Relaxed crystal structures

ScIrGa2 (Cmcm), relaxed in r2SCAN:
{"group": "Cmcm", "cell": {"a": 4.2, "b": 9.621, "c": 6.618}, "sites": [["Sc", "4c", 0, 0.0826, 0.25], ["Ir", "4c", 0, 0.7968, 0.25], ["Ga", "8f", 0, 0.3667, 0.0506]]}

HfIrGa2 (Cmcm), relaxed in r2SCAN:
{"group": "Cmcm", "cell": {"a": 4.208, "b": 9.647, "c": 6.456}, "sites": [["Hf", "4c", 0, 0.0847, 0.25], ["Ir", "4c", 0, 0.7981, 0.25], ["Ga", "8f", 0, 0.3709, 0.0482]]}

LuIr2Ga (Cmcm), relaxed in r2SCAN:
{"group": "Cmcm", "cell": {"a": 4.084, "b": 10.081, "c": 6.61}, "sites": [["Lu", "4c", 0, 0.073, 0.25], ["Ga", "4c", 0, 0.7834, 0.25], ["Ir", "8f", 0, 0.3775, 0.0461]]}

HfOsGa2 (Cmcm), relaxed in r2SCAN:
{"group": "Cmcm", "cell": {"a": 4.289, "b": 9.708, "c": 6.305}, "sites": [["Hf", "4c", 0, 0.0903, 0.25], ["Os", "4c", 0, 0.8021, 0.25], ["Ga", "8f", 0, 0.3723, 0.0499]]}

TaOsGa2 (Cmcm), relaxed in r2SCAN:
{"group": "Cmcm", "cell": {"a": 4.262, "b": 9.492, "c": 6.165}, "sites": [["Ta", "4c", 0, 0.0917, 0.25], ["Os", "4c", 0, 0.8094, 0.25], ["Ga", "8f", 0, 0.3722, 0.0434]]}

ZrIrGa2 (Cmcm), no spin, relaxed in r2SCAN:
{"group": "Cmcm", "cell": {"a": 4.229, "b": 9.724, "c": 6.465}, "sites": [["Zr", "4c", 0, 0.085, 0.25], ["Ir", "4c", 0, 0.7979, 0.25], ["Ga", "8f", 0, 0.3704, 0.0491]]}
